Relaxed structures from a DFT study of a Si dangling bond (backed by two N and one O) near the interface of Si4O5N2 on Si(001)

They can include metastable forms and reference structures, such as a clean host or a free molecule. Learned potentials proposed many of the starting structures, and made any amorphous part.

A periodic cell (H5N22O54Si154, net moment 1 μB), relaxed in HSE06:
235
Lattice="11.5491 0 0 0 11.5491 0 -0.5436 -0.5228 28.8671" pbc="T T T"
O 10.91 7.279 0.154
O 3.3 11.318 0.34
O 0.391 11.352 0.323
Si 10.299 11.415 0.518
Si 9.3 3.83 0.571
O 5.152 6.03 0.611
Si 4.94 11.247 0.628
Si 2.197 3.564 0.663
Si 4.574 7.538 0.673
Si 5.182 3.29 0.829
Si 9.471 7.443 0.993
Si 2.275 7.583 1.039
Si 1.844 11.351 1.134
Si 9.566 1.786 1.827
O 5.553 8.075 1.858
Si 5.467 5.237 2.05
Si 1.799 5.522 2.043
Si 9.556 9.572 1.968
Si 5.481 1.458 2.134
Si 1.843 1.829 2.24
Si 9.38 5.513 2.225
Si 5.532 9.665 2.298
Si 1.817 9.423 2.392
Si 7.582 1.719 3.266
Si 11.358 1.859 3.421
Si 7.394 5.599 3.422
Si 11.402 5.556 3.434
Si 7.619 9.65 3.395
Si 3.651 5.561 3.522
Si 11.337 9.452 3.525
Si 3.701 1.723 3.639
Si 3.688 9.568 3.75
Si 7.498 3.646 4.739
Si 7.5 7.607 4.708
Si 7.584 -0.067 4.822
Si 11.355 7.495 4.82
Si 11.364 11.448 4.789
Si 3.702 3.684 4.925
Si 11.379 3.703 4.867
Si 3.699 7.515 4.884
Si 3.642 11.45 5.061
Si 9.406 7.531 6.141
Si 9.478 -0.105 6.197
Si 1.747 3.683 6.242
Si 5.647 3.671 6.222
Si 9.414 3.699 6.168
Si 1.735 7.534 6.193
Si 5.644 7.556 6.189
Si 5.661 11.426 6.226
Si 1.667 -0.113 6.26
Si 9.419 5.629 7.544
Si 1.709 9.475 7.539
Si 9.445 9.479 7.512
Si 1.724 1.782 7.619
Si 5.629 1.766 7.598
Si 9.456 1.793 7.576
Si 1.747 5.629 7.583
Si 5.651 5.627 7.555
Si 5.621 9.482 7.555
Si 3.682 1.754 8.923
Si 7.539 1.76 8.948
Si 3.701 5.636 8.918
Si 11.355 5.634 8.928
Si 3.651 9.498 8.871
Si 7.541 9.492 8.913
Si 11.358 9.488 8.906
Si 11.364 1.782 8.965
Si 7.535 5.633 8.953
Si -0.173 -0.16 10.316
Si 3.663 -0.167 10.285
Si 7.527 -0.159 10.324
Si -0.174 3.701 10.297
Si 3.689 3.68 10.26
Si 7.525 3.684 10.277
Si -0.172 7.59 10.274
Si 3.663 7.6 10.254
Si 7.535 7.586 10.282
Si 1.776 3.664 11.633
Si 5.602 3.688 11.629
Si 9.438 3.651 11.62
Si 9.465 7.612 11.631
Si 5.585 7.665 11.609
Si 1.767 -0.168 11.688
Si 5.568 -0.159 11.664
Si 9.458 -0.152 11.687
Si 1.75 7.564 11.653
Si 9.481 5.621 12.845
Si 5.54 5.699 12.843
Si 5.568 1.762 13.015
Si 1.76 5.593 12.96
Si 1.752 1.762 13.055
Si 9.446 1.767 13.055
Si 1.807 9.465 13.08
Si 5.619 9.525 13.113
Si 9.449 9.497 13.08
Si 7.513 5.785 14.043
Si -0.209 5.444 14.245
Si 3.7 5.676 14.304
Si -0.178 1.719 14.434
Si 7.484 1.73 14.381
Si 3.678 1.817 14.433
Si -0.148 9.426 14.398
Si 3.716 9.46 14.528
Si 7.556 9.626 14.522
Si 7.33 3.868 15.282
Si -0.12 7.367 15.525
Si 7.524 7.548 15.602
Si 3.616 3.813 15.741
Si -0.178 -0.224 15.801
Si 3.737 -0.095 15.812
Si -0.261 3.622 15.829
Si 3.741 7.47 15.869
Si 7.623 -0.008 16.057
Si 9.068 3.864 16.744
Si 5.626 4.45 16.797
Si 9.49 7.079 16.769
Si 1.692 6.876 16.921
Si 1.751 0.193 17.017
H 1.734 1.692 17.014
Si 5.777 6.799 16.971
Si 1.707 4.374 17.058
Si 5.577 -0.033 17.311
N 9.296 5.429 17.412
Si 9.689 -0.031 17.469
O 8.298 2.759 17.764
O 1.394 7.835 18.227
O 5.359 10.12 18.203
O 6.039 3.947 18.337
N 5.648 1.348 18.426
N 9.777 7.635 18.402
O 9.497 10.232 18.438
O 10.243 1.118 18.534
O 1.982 3.713 18.544
O 6.26 6.976 18.544
Si 6.902 2.597 18.599
Si 9.71 6.014 18.944
Si 1.85 -0.048 19.354
Si 9.405 8.942 19.406
O 11.14 5.455 19.459
Si 4.431 9.946 19.548
N 3.564 -0.098 19.608
O 3.424 8.673 19.563
Si 1.82 8.374 19.682
Si 4.541 1.325 19.79
N 1.05 1.49 19.942
Si 7.148 7.076 19.906
Si 10.875 1.316 20.035
Si 1.924 3.043 20.023
N 7.814 8.687 19.996
N 1.199 9.992 20.043
O 7.408 2.312 20.099
N 8.501 5.932 20.125
N 3.482 2.525 20.569
O 1.364 7.107 20.677
O 10.392 9.025 20.742
O 7.558 -0.299 20.822
Si 0.449 5.711 20.815
O 5.419 9.711 20.803
O 10.622 -0.015 20.903
O 10.154 2.481 20.906
O 1.326 4.301 20.965
Si 7.02 9.745 21.064
Si 7.046 1.189 21.231
Si -0.085 10.189 21.172
N 5.367 1.168 21.337
Si 9.018 5.646 21.731
N 10.752 5.885 22.028
H 2.906 0.518 22.082
Si 3.879 1.612 22.069
O 8.645 4.153 22.214
Si 9.256 2.665 22.267
O 7.988 1.663 22.453
O 8.062 6.675 22.543
O 7.312 9.258 22.593
O 0.553 10.363 22.663
Si 7.205 7.806 23.304
O 5.618 7.432 23.357
O 3.952 2.042 23.641
O 10.161 2.435 23.575
H 1.256 4.744 23.726
Si 10.954 6.17 23.719
O 10.793 7.75 24.082
Si 1.009 10.885 24.156
H 7.073 4.374 24.34
N 0.847 5.46 24.311
O 3.221 8.081 24.344
O 2.508 -0.056 24.365
O 9.631 5.546 24.439
O 0.043 0.539 24.615
Si 4.703 7.509 24.689
Si 3.583 1.042 24.911
Si 10.484 1.655 24.948
N 7.811 7.745 24.907
N 0.88 9.482 25.124
N 7.109 4.948 25.169
Si 8.374 6.092 25.306
O 4.906 0.262 25.422
O 4.61 6.025 25.373
Si 10.908 8.754 25.355
Si 2.192 8.491 25.549
O 9.783 9.902 25.464
O 9.213 0.909 25.617
N 5.368 8.617 25.826
O 11.01 2.762 25.988
Si 1.34 5.541 25.963
Si 7.049 8.83 26.03
N 7.265 10.552 26.034
O 3.042 1.958 26.128
Si 5.738 5.143 26.169
O 1.804 7.066 26.217
Si 8.895 11.009 26.264
O 2.471 4.466 26.389
Si 5.918 -0.086 26.658
O 10.898 7.906 26.724
O 2.952 9.361 26.664
N 5.097 3.677 26.801
N 8.871 6.166 26.927
Si 3.403 3.292 27.013
N -0.005 5.244 27.002
Si 4.447 9.094 27.182
O 6.463 1.295 27.306
Si -0.403 3.606 27.351
O 6.302 6.027 27.419
Si 10.459 6.505 27.419
O 7.45 8.377 27.542
Si 6.067 2.75 27.935
Si 7.632 6.797 27.936
N 5.088 10.534 27.886
O 9.216 11.011 27.857
O 0.706 2.841 28.226
O 4.374 7.894 28.243
O 9.87 3.584 28.307
O 7.42 3.421 28.503
H 1.212 7.289 28.549
N 3.183 2.996 28.728

A periodic cell (H5N22O54Si154, charge -1), relaxed in HSE06:
235
Lattice="11.5491 0 0 0 11.5491 0 -0.5436 -0.5228 28.8671" pbc="T T T"
O 10.907 7.276 0.142
O 3.3 11.319 0.345
O 0.39 11.351 0.325
Si 10.297 11.411 0.513
Si 9.302 3.828 0.568
O 5.141 6.027 0.612
Si 4.942 11.245 0.623
Si 2.2 3.562 0.659
Si 4.57 7.538 0.671
Si 5.185 3.286 0.825
Si 9.467 7.443 0.977
Si 2.271 7.585 1.038
Si 1.843 11.351 1.135
Si 9.567 1.784 1.824
O 5.548 8.07 1.86
Si 5.465 5.234 2.047
Si 1.8 5.522 2.041
Si 9.558 9.567 1.964
Si 5.483 1.456 2.133
Si 1.844 1.83 2.24
Si 9.381 5.516 2.217
Si 5.532 9.663 2.293
Si 1.817 9.423 2.394
Si 7.583 1.718 3.264
Si 11.358 1.858 3.419
Si 7.395 5.599 3.416
Si 11.401 5.556 3.43
Si 7.62 9.648 3.39
Si 3.651 5.56 3.521
Si 11.336 9.452 3.523
Si 3.703 1.723 3.637
Si 3.69 9.568 3.748
Si 7.499 3.646 4.735
Si 7.501 7.606 4.704
Si 7.586 -0.069 4.818
Si 11.356 7.494 4.817
Si 11.365 11.447 4.788
Si 3.703 3.683 4.923
Si 11.379 3.703 4.864
Si 3.7 7.515 4.882
Si 3.644 11.449 5.06
Si 9.407 7.531 6.139
Si 9.478 -0.105 6.195
Si 1.748 3.683 6.24
Si 5.649 3.671 6.22
Si 9.414 3.699 6.166
Si 1.736 7.534 6.191
Si 5.645 7.556 6.188
Si 5.663 11.426 6.224
Si 1.668 -0.114 6.258
Si 9.42 5.629 7.542
Si 1.711 9.476 7.538
Si 9.447 9.479 7.511
Si 1.725 1.782 7.616
Si 5.631 1.766 7.597
Si 9.456 1.793 7.573
Si 1.748 5.629 7.582
Si 5.653 5.628 7.554
Si 5.622 9.482 7.554
Si 3.683 1.755 8.922
Si 7.54 1.76 8.947
Si 3.702 5.636 8.917
Si 11.356 5.635 8.927
Si 3.652 9.499 8.872
Si 7.542 9.493 8.912
Si 11.359 9.488 8.905
Si 11.366 1.782 8.961
Si 7.536 5.633 8.952
Si -0.172 -0.158 10.314
Si 3.664 -0.165 10.286
Si 7.529 -0.157 10.324
Si -0.172 3.7 10.294
Si 3.691 3.681 10.259
Si 7.526 3.685 10.276
Si -0.172 7.591 10.273
Si 3.664 7.6 10.254
Si 7.536 7.587 10.282
Si 1.776 3.667 11.63
Si 5.603 3.689 11.628
Si 9.44 3.652 11.618
Si 9.467 7.613 11.631
Si 5.587 7.666 11.61
Si 1.767 -0.166 11.688
Si 5.57 -0.157 11.666
Si 9.46 -0.15 11.687
Si 1.751 7.566 11.653
Si 9.483 5.621 12.842
Si 5.544 5.699 12.843
Si 5.571 1.764 13.017
Si 1.762 5.593 12.959
Si 1.751 1.766 13.053
Si 9.446 1.769 13.055
Si 1.806 9.467 13.081
Si 5.621 9.527 13.115
Si 9.45 9.5 13.079
Si 7.518 5.789 14.042
Si -0.207 5.448 14.245
Si 3.701 5.681 14.301
Si -0.178 1.726 14.435
Si 7.486 1.733 14.386
Si 3.678 1.822 14.432
Si -0.149 9.423 14.401
Si 3.716 9.459 14.527
Si 7.56 9.624 14.522
Si 7.332 3.873 15.284
Si -0.13 7.365 15.533
Si 7.526 7.546 15.6
Si 3.622 3.82 15.739
Si -0.179 -0.22 15.795
Si 3.736 -0.092 15.807
Si -0.266 3.63 15.832
Si 3.753 7.468 15.868
Si 7.625 -0.009 16.059
Si 9.062 3.877 16.758
Si 5.63 4.466 16.799
Si 9.483 7.077 16.79
Si 1.696 6.885 16.915
Si 1.749 0.191 17.015
H 1.732 1.691 17
Si 5.789 6.818 16.995
Si 1.709 4.38 17.052
Si 5.574 -0.031 17.312
N 9.285 5.432 17.427
Si 9.695 -0.036 17.473
O 8.293 2.756 17.758
O 1.408 7.845 18.217
O 5.339 10.124 18.189
O 6.034 3.941 18.33
N 5.647 1.349 18.425
N 9.792 7.643 18.397
O 9.524 10.228 18.427
O 10.246 1.124 18.527
O 1.986 3.705 18.528
O 6.259 7.011 18.526
Si 6.901 2.598 18.603
Si 9.673 6.033 18.977
Si 1.846 -0.045 19.356
O 11.137 5.472 19.444
Si 9.361 8.931 19.403
N 3.557 -0.087 19.6
O 3.422 8.686 19.566
Si 4.432 9.955 19.552
Si 1.822 8.379 19.68
Si 4.539 1.33 19.789
N 1.047 1.494 19.935
Si 10.872 1.317 20.032
Si 1.923 3.047 20.014
N 7.789 8.698 19.961
N 1.196 9.996 20.041
O 7.411 2.303 20.097
Si 6.919 7.062 20.099
N 8.499 5.949 20.158
N 3.477 2.53 20.564
O 1.365 7.112 20.669
O 10.381 9.021 20.734
O 7.562 -0.3 20.846
Si 0.444 5.714 20.8
O 5.409 9.783 20.813
O 10.624 -0.012 20.901
O 10.151 2.479 20.905
O 1.332 4.307 20.946
Si 7.022 9.725 21.047
Si 7.049 1.182 21.236
Si -0.101 10.179 21.16
N 5.366 1.186 21.336
Si 9.03 5.637 21.72
N 10.775 5.863 22.036
H 2.901 0.527 22.081
Si 3.877 1.62 22.063
O 8.668 4.147 22.247
Si 9.259 2.661 22.27
O 7.983 1.669 22.46
O 7.306 9.244 22.59
O 8.161 6.628 22.667
O 0.541 10.357 22.659
Si 7.193 7.771 23.252
O 5.609 7.398 23.372
O 3.947 2.042 23.641
O 10.175 2.403 23.569
H 1.421 4.926 23.678
Si 10.965 6.157 23.718
O 10.785 7.745 24.065
Si 1.008 10.87 24.148
H 7.056 4.402 24.316
N 0.866 5.467 24.325
O 2.508 -0.066 24.362
O 3.212 8.061 24.358
O 9.69 5.524 24.51
O 0.048 0.519 24.636
Si 4.701 7.496 24.694
Si 3.578 1.037 24.904
Si 10.489 1.64 24.946
N 7.793 7.743 24.892
N 0.879 9.467 25.121
N 7.117 4.943 25.166
Si 8.381 6.102 25.278
Si 10.903 8.742 25.337
O 4.903 0.263 25.423
O 4.605 6.017 25.393
O 9.782 9.893 25.465
O 9.214 0.901 25.622
Si 2.189 8.482 25.56
N 5.357 8.618 25.825
O 11.011 2.746 25.992
Si 1.347 5.543 25.972
Si 7.043 8.822 26.009
N 7.262 10.548 26.03
O 3.041 1.953 26.127
Si 5.748 5.139 26.167
O 1.821 7.063 26.257
Si 8.892 10.999 26.258
O 2.475 4.465 26.406
Si 5.919 -0.09 26.651
O 10.899 7.895 26.711
O 2.946 9.366 26.67
N 5.102 3.669 26.799
N 8.86 6.171 26.918
Si 3.408 3.285 27.009
N -0.005 5.238 27.001
Si 4.444 9.095 27.178
O 6.467 1.287 27.309
Si -0.403 3.602 27.343
O 6.297 6.013 27.432
Si 10.448 6.498 27.402
O 7.435 8.379 27.533
Si 6.07 2.743 27.929
Si 7.626 6.801 27.921
N 5.085 10.536 27.885
O 9.212 11 27.855
O 0.705 2.84 28.228
O 4.372 7.901 28.249
O 9.873 3.58 28.307
O 7.421 3.413 28.506
H 1.202 7.293 28.552
N 3.186 2.987 28.727

A periodic cell (H11N44O108Si308, charge +1), relaxed in HSE06:
471
Lattice="11.5491 11.5491 0 -11.5491 11.5491 0 -0.5436 -0.5228 28.8671" pbc="T T T"
O -0.638 7.281 0.166
O -0.64 18.825 0.151
O -8.251 11.318 0.347
O 3.301 11.317 0.344
O -11.162 11.352 0.328
O 0.39 11.352 0.33
Si -1.25 11.418 0.523
Si 10.296 11.414 0.523
Si -2.253 3.829 0.578
O 5.156 6.029 0.613
Si -6.61 11.247 0.636
Si 4.942 11.246 0.631
Si -2.251 15.378 0.576
O 5.153 17.577 0.618
Si 2.195 3.564 0.669
Si -6.974 7.536 0.681
Si 4.576 7.536 0.674
Si 2.194 15.113 0.666
Si -6.368 14.839 0.836
Si 5.18 14.839 0.83
Si -2.079 7.444 1.004
Si 2.276 7.583 1.042
Si -2.079 18.991 0.992
Si 2.275 19.131 1.041
Si 1.845 11.35 1.139
Si -9.708 11.351 1.14
Si -1.986 13.336 1.832
Si 9.562 13.334 1.831
O -5.995 8.073 1.865
O 5.557 8.075 1.857
Si 1.796 5.523 2.046
Si -1.995 9.574 1.974
Si 9.553 9.569 1.971
Si 1.795 17.071 2.046
Si -6.068 13.008 2.141
Si 5.481 13.008 2.137
Si -6.082 16.786 2.054
Si 5.467 16.784 2.056
Si -2.172 5.512 2.231
Si -9.708 13.377 2.246
Si 1.843 13.377 2.244
Si -2.17 17.063 2.227
Si -6.017 9.664 2.304
Si 5.533 9.664 2.3
Si 1.817 9.422 2.397
Si 1.814 20.97 2.395
Si -3.969 13.268 3.271
Si 7.579 13.268 3.27
Si -0.193 1.858 3.424
Si -4.157 5.599 3.429
Si -0.151 5.556 3.438
Si -3.933 9.65 3.4
Si 7.616 9.649 3.398
Si -0.191 13.408 3.423
Si -4.155 17.149 3.425
Si -0.15 17.106 3.437
Si 3.649 5.561 3.522
Si -0.212 9.453 3.527
Si 3.647 17.108 3.523
Si -0.214 20.999 3.526
Si -7.85 13.272 3.642
Si 3.7 13.272 3.64
Si -7.863 9.566 3.752
Si 3.689 9.566 3.752
Si -4.052 7.607 4.713
Si 7.499 7.607 4.71
Si -4.052 15.195 4.743
Si 7.496 15.195 4.744
Si -0.196 7.495 4.821
Si -0.186 11.448 4.791
Si 11.36 11.445 4.789
Si -3.967 11.482 4.826
Si 7.58 11.483 4.825
Si -0.195 19.043 4.822
Si -0.173 3.702 4.869
Si 3.698 7.514 4.884
Si -7.849 15.233 4.926
Si 3.7 15.232 4.927
Si -0.172 15.251 4.869
Si 3.697 19.062 4.885
Si -7.909 11.448 5.062
Si 3.641 11.448 5.061
Si -2.144 7.53 6.142
Si -2.143 19.08 6.142
Si -2.136 3.698 6.17
Si 1.745 3.682 6.242
Si 1.734 7.534 6.191
Si -5.91 7.555 6.191
Si 5.642 7.556 6.188
Si -5.891 11.425 6.227
Si -2.072 11.443 6.198
Si 5.657 11.428 6.229
Si 9.475 11.444 6.197
Si -5.905 15.22 6.222
Si -2.136 15.247 6.17
Si 1.746 15.231 6.244
Si 5.644 15.22 6.224
Si 1.734 19.081 6.193
Si -9.886 11.432 6.257
Si 1.666 11.436 6.26
Si -2.131 5.628 7.545
Si -2.105 9.478 7.513
Si 1.708 9.475 7.537
Si 9.444 9.479 7.512
Si -2.129 17.177 7.544
Si 1.708 21.023 7.538
Si 1.719 1.778 7.614
Si -5.902 5.627 7.558
Si 1.745 5.629 7.58
Si -5.932 9.481 7.556
Si 5.619 9.482 7.554
Si -5.924 13.314 7.599
Si -2.096 13.34 7.577
Si 1.723 13.329 7.619
Si 5.623 13.317 7.602
Si 9.452 13.341 7.578
Si -5.899 17.176 7.554
Si 1.746 17.176 7.584
Si -0.195 5.634 8.926
Si 3.7 5.636 8.912
Si -7.902 9.495 8.871
Si -4.01 9.49 8.911
Si -0.191 9.486 8.904
Si 3.65 9.498 8.868
Si 7.539 9.492 8.911
Si -7.875 13.297 8.918
Si -4.013 13.308 8.947
Si 3.676 13.307 8.929
Si 7.534 13.31 8.948
Si -4.015 17.18 8.949
Si -0.195 17.182 8.927
Si 3.698 17.183 8.921
Si -0.192 21.037 8.904
Si -0.187 1.781 8.963
Si -4.016 5.632 8.95
Si -0.185 13.329 8.962
Si 3.658 7.6 10.25
Si -7.867 15.226 10.246
Si -0.174 -0.16 10.313
Si -4.03 3.686 10.276
Si -0.173 3.701 10.294
Si -7.889 7.598 10.255
Si -4.018 7.584 10.281
Si -0.173 7.589 10.273
Si 7.531 7.584 10.278
Si -7.892 11.378 10.285
Si -4.026 11.388 10.321
Si -0.174 11.388 10.312
Si 3.662 11.38 10.283
Si 7.525 11.39 10.322
Si -4.024 15.234 10.274
Si -0.171 15.248 10.293
Si 3.681 15.232 10.271
Si -0.174 19.139 10.27
Si -2.113 3.652 11.611
Si 1.778 3.671 11.626
Si -2.086 7.611 11.626
Si -5.967 7.662 11.607
Si 5.581 7.665 11.601
Si -5.957 15.225 11.61
Si -2.106 15.195 11.613
Si 1.765 15.22 11.646
Si 5.599 15.237 11.632
Si -2.087 19.161 11.623
Si 1.749 7.564 11.653
Si -9.788 11.38 11.689
Si -5.986 11.385 11.66
Si -2.093 11.394 11.681
Si 1.767 11.377 11.681
Si 5.567 11.391 11.662
Si 9.457 11.398 11.682
Si 1.745 19.115 11.653
Si -2.069 5.619 12.836
Si -6.015 5.699 12.846
Si 5.515 5.687 12.815
Si -2.063 17.168 12.833
Si -2.102 1.77 13.047
Si 1.761 1.77 13.044
Si 1.757 5.594 12.963
Si -5.984 13.308 13.006
Si -2.102 13.313 13.049
Si 1.756 13.303 13.049
Si 5.571 13.309 13.018
Si 1.746 17.155 12.975
Si -9.748 9.461 13.084
Si -5.933 9.522 13.11
Si -2.1 9.496 13.073
Si 1.804 9.464 13.078
Si 5.615 9.525 13.109
Si 9.449 9.495 13.073
Si -4.034 5.777 14.032
Si -4.054 17.292 13.987
Si -0.214 5.447 14.242
Si 3.701 5.674 14.308
Si -0.228 17.012 14.27
Si 3.691 17.232 14.31
Si -0.169 1.742 14.411
Si -0.151 9.421 14.396
Si -0.173 13.246 14.421
Si -4.068 13.269 14.368
Si 7.491 13.276 14.38
Si -7.868 13.37 14.429
Si 3.678 13.365 14.431
Si -0.158 20.98 14.404
Si -7.837 9.461 14.526
Si 3.715 9.466 14.526
Si -3.992 9.624 14.511
Si 7.559 9.627 14.511
Si -4.22 3.865 15.28
Si -4.233 15.407 15.269
Si -0.128 7.366 15.525
Si 7.476 7.51 15.519
Si -4.02 7.543 15.581
Si -0.141 18.94 15.579
Si 3.609 3.813 15.747
Si 3.61 15.362 15.736
Si -0.267 3.627 15.826
Si -0.178 11.314 15.805
Si -11.704 11.356 15.768
Si -7.805 11.456 15.805
Si 3.739 11.456 15.815
Si -0.248 15.148 15.808
Si -7.815 7.478 15.878
Si 3.727 7.478 15.87
Si -3.921 11.537 16.047
Si 7.627 11.534 16.063
Si -2.487 3.864 16.746
Si -2.469 15.346 16.695
Si -2.145 18.559 16.7
Si -2.067 7.078 16.772
Si -5.926 15.991 16.804
Si 5.62 15.997 16.787
Si -5.764 6.798 16.947
Si 5.766 6.795 16.943
Si 1.681 6.876 16.923
Si 1.688 18.425 16.947
Si 1.751 11.743 17.019
Si -9.787 11.753 17.009
H 1.729 13.243 17.012
H -9.805 13.252 17.015
Si 1.698 4.374 17.061
Si 1.706 15.917 17.055
Si -5.962 11.522 17.299
Si 5.578 11.518 17.317
N -2.256 5.427 17.417
Si 9.726 11.542 17.426
N -2.22 16.917 17.39
Si -1.865 11.509 17.47
O -3.245 14.278 17.74
O -3.256 2.756 17.768
O 1.383 7.84 18.225
O -6.164 10.128 18.198
O 5.369 10.117 18.212
O -5.477 15.504 18.338
O 6.031 15.5 18.331
O 1.35 19.37 18.267
N -1.787 7.636 18.406
O -2.081 10.233 18.446
O 9.672 10.183 18.352
N -5.899 12.908 18.413
N 5.647 12.897 18.434
N -2.205 19.116 18.444
O -1.317 1.113 18.538
O 1.976 3.71 18.544
O -5.25 6.974 18.499
O 6.37 7.027 18.517
O -1.301 12.66 18.533
O 1.971 15.266 18.546
Si -4.637 14.137 18.589
Si 6.895 14.154 18.602
Si -1.797 17.441 18.924
Si -1.85 6.014 18.95
Si -9.679 11.512 19.344
Si -3.832 18.788 19.347
Si -2.164 8.941 19.414
Si 1.846 11.501 19.355
O -0.318 17.124 19.414
Si -2.09 20.59 19.435
O -0.42 5.456 19.467
O -8.098 8.671 19.52
Si 4.424 9.944 19.545
Si -7.098 9.955 19.535
O 3.418 8.671 19.555
N 3.563 11.449 19.611
N -7.968 11.459 19.593
Si 1.81 8.375 19.682
Si 1.855 19.928 19.695
Si -7 12.887 19.782
Si 4.536 12.876 19.795
N 1.049 1.485 19.946
Si -4.406 7.067 19.884
N 1.048 13.042 19.944
Si -0.674 1.305 20.035
Si 1.922 3.046 20.026
N -3.747 8.67 20.015
N 7.871 8.775 20.035
N 1.193 9.994 20.045
Si -0.676 12.865 20.035
Si 1.92 14.593 20.023
N -3.061 5.933 20.129
N -10.299 10 20.052
O -4.117 13.847 20.082
O 7.392 13.882 20.108
N -3.025 17.425 20.098
N -8.068 14.074 20.566
N 3.477 14.079 20.57
O 1.361 7.107 20.674
O -1.169 9.033 20.743
O 1.413 18.676 20.72
O -1.061 20.538 20.703
Si 0.444 5.712 20.821
O -6.132 9.717 20.805
O 5.415 9.687 20.799
O -3.986 11.243 20.826
O 7.545 11.27 20.837
Si 0.483 17.294 20.838
O -1.401 2.451 20.919
H -5.409 6.843 20.928
O -0.929 11.542 20.912
O 10.621 11.493 20.869
O -1.391 14.045 20.897
O 1.322 4.301 20.965
O 1.312 15.86 20.959
Si -4.531 9.741 21.077
Si 6.995 9.777 21.104
Si -0.092 10.191 21.177
Si -4.491 12.735 21.224
Si 7.032 12.766 21.244
Si -0.024 21.746 21.176
N -6.17 12.732 21.325
N 5.356 12.716 21.345
Si -2.53 5.656 21.736
Si -2.554 17.202 21.736
N -0.796 5.889 22.034
N -0.808 17.453 22.007
H -8.621 12.057 22.078
H 2.89 12.074 22.08
Si -7.659 13.161 22.067
Si 3.867 13.165 22.076
O -2.896 4.157 22.212
O -2.909 15.706 22.207
Si -2.295 2.669 22.279
Si -2.288 14.218 22.264
O -3.554 13.215 22.446
O 7.975 13.228 22.466
O -3.543 18.256 22.459
O -3.464 6.69 22.56
O -4.243 9.26 22.605
O 7.297 9.27 22.612
O -10.977 10.378 22.67
O 0.549 10.36 22.665
O 5.601 7.437 23.346
Si -4.331 7.81 23.325
Si 7.187 7.806 23.305
O -5.917 7.428 23.374
O -1.389 2.432 23.583
O -7.587 13.591 23.637
O 3.944 13.592 23.645
O -1.384 13.995 23.572
H 1.252 4.741 23.737
Si -0.596 6.171 23.728
Si -0.603 17.726 23.709
H 1.149 16.2 23.762
O -0.757 7.751 24.09
O -0.747 19.302 24.08
Si -10.529 10.895 24.175
Si 1.005 10.884 24.159
N 0.847 5.461 24.318
O -8.319 8.087 24.343
O 3.213 8.083 24.345
N 0.83 16.997 24.297
H -4.478 4.377 24.351
O -1.917 5.544 24.45
O -9.032 11.5 24.37
O 2.505 11.492 24.363
H -4.476 15.897 24.351
O -1.953 17.11 24.386
O 0.046 0.544 24.623
O 0.041 12.093 24.607
Si -6.841 7.51 24.701
Si 4.692 7.508 24.689
N -3.729 7.75 24.926
Si -7.957 12.599 24.916
Si 3.579 12.587 24.917
Si -1.067 13.206 24.947
N -3.744 19.286 24.896
Si -1.065 1.657 24.96
N 0.876 9.485 25.13
N 0.884 21.033 25.125
N -4.441 4.954 25.177
N -4.448 16.492 25.164
Si -3.172 6.092 25.32
Si -3.185 17.635 25.304
O -6.942 6.029 25.385
O 4.607 6.023 25.366
Si -0.645 8.756 25.363
O -6.636 11.818 25.427
O 4.905 11.807 25.419
Si -0.637 20.306 25.359
Si -9.352 8.489 25.546
O -1.767 9.908 25.468
O 9.782 9.899 25.462
Si 2.187 8.494 25.553
O -2.34 12.461 25.61
O 9.214 12.454 25.621
N -6.179 8.619 25.837
N 5.366 8.613 25.823
O -0.544 2.767 25.996
Si 1.339 5.543 25.971
Si -4.498 8.833 26.047
Si 7.046 8.828 26.026
N 7.264 10.549 26.03
N -4.283 10.554 26.045
O -0.541 14.315 25.985
Si 1.334 17.082 25.953
O -8.507 13.514 26.127
O 3.041 13.501 26.135
Si -5.813 5.146 26.179
O 1.801 7.07 26.222
Si -5.818 16.689 26.168
O 1.793 18.608 26.191
Si -2.654 11.015 26.269
Si 8.893 11.005 26.268
O 2.471 4.47 26.397
O 2.464 16.006 26.375
O -0.656 7.91 26.733
O -8.6 9.35 26.671
O 2.953 9.364 26.665
Si -5.63 11.465 26.668
Si 5.917 11.461 26.658
O -0.651 19.453 26.723
N -6.455 15.226 26.806
N 5.094 15.227 26.803
N -2.678 6.165 26.941
N -2.674 17.71 26.917
N -0.005 5.247 27.011
Si -8.149 14.843 27.021
Si 3.4 14.84 27.015
N -0.007 16.789 26.998
Si -7.102 9.093 27.191
Si 4.447 9.092 27.183
O -5.085 12.846 27.316
O 6.461 12.843 27.303
Si -0.405 3.61 27.361
O -5.248 6.028 27.429
Si -1.09 6.508 27.431
Si -0.405 15.152 27.354
O -5.246 17.579 27.409
Si -1.088 18.052 27.418
O 7.46 8.373 27.532
O -4.099 8.379 27.558
Si -3.918 6.796 27.949
N -6.466 10.536 27.892
N 5.089 10.531 27.886
O -2.328 11.022 27.859
O 9.214 11.003 27.859
Si -5.483 14.301 27.943
Si 6.065 14.297 27.937
Si -3.914 18.341 27.931
O 0.708 2.841 28.229
O 4.374 7.889 28.241
O 0.705 14.388 28.227
O -1.678 3.587 28.319
O -7.174 7.893 28.251
O -1.682 15.131 28.308
O -4.129 3.417 28.504
O -4.131 14.977 28.508
H 1.215 18.834 28.548
H 1.212 7.291 28.553
N -8.367 14.543 28.734
N 3.18 14.548 28.73
